Relaxed crystal structures

TbRhAl2 (Cmcm), relaxed in r2SCAN:
{"group": "Cmcm", "cell": {"a": 4.195, "b": 10.056, "c": 7.127}, "sites": [["Tb", "4c", 0, 0.0634, 0.25], ["Rh", "4c", 0, 0.7872, 0.25], ["Al", "8f", 0, 0.3438, 0.0556]]}

YIrAl2 (Cmcm), relaxed in r2SCAN:
{"group": "Cmcm", "cell": {"a": 4.155, "b": 10.292, "c": 7.127}, "sites": [["Y", "4c", 0, 0.064, 0.25], ["Ir", "4c", 0, 0.7851, 0.25], ["Al", "8f", 0, 0.3408, 0.0559]]}

YOsAl2 (Cmcm), relaxed in r2SCAN:
{"group": "Cmcm", "cell": {"a": 4.135, "b": 10.331, "c": 7.195}, "sites": [["Y", "4c", 0, 0.065, 0.25], ["Os", "4c", 0, 0.7862, 0.25], ["Al", "8f", 0, 0.3394, 0.057]]}

ThOsAl2 (Cmcm), no spin, relaxed in r2SCAN:
{"group": "Cmcm", "cell": {"a": 4.19, "b": 10.046, "c": 7.543}, "sites": [["Th", "4c", 0, 0.0637, 0.25], ["Os", "4c", 0, 0.7869, 0.25], ["Al", "8f", 0, 0.3404, 0.0547]]}

BaIrAl2 (Cmcm), relaxed in r2SCAN:
{"group": "Cmcm", "cell": {"a": 4.274, "b": 12.302, "c": 7.302}, "sites": [["Ba", "4c", 0, 0.0429, 0.25], ["Ir", "4c", 0, 0.7826, 0.25], ["Al", "8f", 0, 0.3052, 0.0643]]}

ScIrAl2 (Cmcm), relaxed in r2SCAN:
{"group": "Cmcm", "cell": {"a": 4.11, "b": 9.547, "c": 7.015}, "sites": [["Sc", "4c", 0, 0.0701, 0.25], ["Ir", "4c", 0, 0.7875, 0.25], ["Al", "8f", 0, 0.3529, 0.053]]}

Mo2AlSi (Cmcm), relaxed in r2SCAN:
{"group": "Cmcm", "cell": {"a": 3.058, "b": 10.463, "c": 7.423}, "sites": [["Al", "4c", 0, 0.4624, 0.25], ["Si", "4c", 0, 0.7413, 0.25], ["Mo", "8f", 0, 0.1232, 0.0353]]}

ZrRhAl2 (Cmcm), relaxed in r2SCAN:
{"group": "Cmcm", "cell": {"a": 4.167, "b": 9.715, "c": 6.647}, "sites": [["Zr", "4c", 0, 0.0728, 0.25], ["Rh", "4c", 0, 0.7936, 0.25], ["Al", "8f", 0, 0.361, 0.0505]]}

ZrCoAl2 (Cmcm), relaxed in r2SCAN:
{"group": "Cmcm", "cell": {"a": 3.99, "b": 9.433, "c": 6.61}, "sites": [["Zr", "4c", 0, 0.0681, 0.25], ["Co", "4c", 0, 0.7915, 0.25], ["Al", "8f", 0, 0.353, 0.0521]]}
